Relaxed structures from a DFT study of these cases:
- Zn in place of one Ir atom 0.3 Å below the Al/Ir-terminated IrAl(110) surface
- Zn in place of one Ir atom 2.3 Å below the Al/Ir-terminated IrAl(110) surface
- Zn in place of one Ir atom 4.4 Å below the Al/Ir-terminated IrAl(110) surface

They can include metastable forms, forms that only their symmetry keeps from distorting, and reference structures, such as a clean host or a free molecule. Many lattices were held, and may come from another functional. Learned potentials proposed many of the starting structures, and made any amorphous part.

A slab (24 Al, 23 Ir and 1 Zn atoms), relaxed in rev-vdW-DF2 with the first 16 atoms held:
48
Lattice="7.3646 0 0 -2.4549 6.9434 0 0 0 24.1" pbc="T T F"
Al 3.682 0 5.5
Ir 6.137 0.868 5.5
Al 1.227 1.736 5.5
Ir 3.682 2.604 5.5
Al -1.227 3.472 5.5
Ir 1.227 4.34 5.5
Al 3.682 5.207 5.5
Ir -1.227 6.075 5.5
Al 0 0 7.626
Ir 2.455 0.868 7.626
Al 4.91 1.736 7.626
Ir 0 2.604 7.626
Al 2.455 3.472 7.626
Ir 4.91 4.34 7.626
Al 0 5.207 7.626
Ir 2.455 6.075 7.626
Al 3.681 0.003 9.739
Al 1.231 1.735 9.739
Al -1.222 3.469 9.734
Al 3.679 5.212 9.734
Ir 6.139 0.869 9.758
Ir 3.688 2.611 9.756
Ir 1.229 4.341 9.758
Ir -1.23 6.071 9.756
Al 0.011 0.002 11.897
Ir 2.458 0.87 11.866
Al 4.904 1.737 11.897
Ir 0.006 2.604 11.867
Al 2.459 3.466 11.897
Ir 4.913 4.342 11.854
Al 0.001 5.217 11.897
Ir 2.455 6.08 11.867
Ir 6.141 0.871 13.967
Ir 3.699 2.625 13.991
Al 6.118 3.489 13.997
Ir 1.231 4.342 13.967
Al 3.708 5.194 13.997
Ir -1.238 6.058 13.992
Al 1.207 1.755 14.059
Al 1.255 6.929 14.06
Ir 2.458 0.871 16.032
Ir -0.198 2.75 16.061
Ir 2.662 5.936 16.061
Al 0.019 0.172 16.277
Al 4.898 1.57 16.276
Al 2.305 3.404 16.277
Al 0.158 5.282 16.276
Zn 4.913 4.342 16.365

A slab (24 Al, 23 Ir and 1 Zn atoms), relaxed in rev-vdW-DF2 with the first 16 atoms held:
48
Lattice="7.3646 0 0 -2.4549 6.9434 0 0 0 24.1" pbc="T T F"
Al 3.682 0 5.5
Ir 6.137 0.868 5.5
Al 1.227 1.736 5.5
Ir 3.682 2.604 5.5
Al -1.227 3.472 5.5
Ir 1.227 4.34 5.5
Al 3.682 5.207 5.5
Ir -1.227 6.075 5.5
Al 0 0 7.626
Ir 2.455 0.868 7.626
Al 4.91 1.736 7.626
Ir 0 2.604 7.626
Al 2.455 3.472 7.626
Ir 4.91 4.34 7.626
Al 0 5.207 7.626
Ir 2.455 6.075 7.626
Al 1.227 1.731 9.738
Al -1.227 3.476 9.738
Al 3.686 5.21 9.738
Ir -1.227 6.075 9.743
Al 1.223 6.941 9.738
Ir 6.134 0.87 9.76
Ir 3.682 2.604 9.766
Ir 1.231 4.337 9.76
Al 7.359 0.003 11.886
Ir 2.463 0.879 11.883
Al 4.892 1.748 11.897
Ir 0 2.603 11.866
Al 2.473 3.459 11.897
Ir 4.902 4.328 11.883
Al 0.005 5.203 11.886
Ir 2.455 6.075 11.866
Ir 6.088 0.902 13.94
Ir 1.277 4.304 13.94
Ir -1.227 6.075 13.944
Al 1.188 1.713 14.035
Al -1.188 3.493 14.035
Al 3.69 5.252 14.035
Al 1.22 6.898 14.035
Zn 3.682 2.603 14.205
Ir 2.478 0.9 16.026
Ir 0 2.603 16.041
Ir 4.886 4.306 16.026
Ir 2.455 6.075 16.041
Al 7.363 0.001 16.238
Al 0.002 5.206 16.238
Al 4.954 1.704 16.486
Al 2.411 3.502 16.486

A slab (24 Al, 23 Ir and 1 Zn atoms), relaxed in rev-vdW-DF2 with the first 16 atoms held:
48
Lattice="7.3646 0 0 -2.4549 6.9434 0 0 0 24.1" pbc="T T F"
Al 3.682 0 5.5
Ir 6.137 0.868 5.5
Al 1.227 1.736 5.5
Ir 3.682 2.604 5.5
Al -1.227 3.472 5.5
Ir 1.227 4.34 5.5
Al 3.682 5.207 5.5
Ir -1.227 6.075 5.5
Al 0 0 7.626
Ir 2.455 0.868 7.626
Al 4.91 1.736 7.626
Ir 0 2.604 7.626
Al 2.455 3.472 7.626
Ir 4.91 4.34 7.626
Al 0 5.207 7.626
Ir 2.455 6.075 7.626
Al 1.225 1.739 9.729
Al 6.134 3.475 9.739
Al 3.686 5.206 9.739
Al 1.231 6.942 9.729
Ir 6.138 0.869 9.762
Ir 3.676 2.594 9.774
Ir 1.228 4.341 9.762
Ir -1.219 6.087 9.773
Zn 2.458 0.87 11.941
Al 4.938 1.758 11.894
Ir 0.039 2.58 11.861
Al 2.467 3.505 11.894
Ir 4.911 4.342 11.871
Al -0.009 5.178 11.894
Ir 2.418 6.105 11.861
Al 4.885 6.926 11.894
Ir 6.14 0.871 13.945
Ir 3.673 2.591 13.935
Ir 1.23 4.343 13.945
Ir -1.213 6.096 13.936
Al 1.202 1.759 14.097
Al 6.129 3.482 14.065
Al 3.695 5.203 14.065
Al 1.258 6.927 14.098
Ir 2.459 0.873 16.05
Ir -0.017 2.623 16.065
Ir 4.913 4.344 16.074
Ir 2.48 6.065 16.065
Al 0.005 0.016 16.318
Al 4.913 1.728 16.317
Al 2.448 3.472 16.318
Al 0.014 5.217 16.318
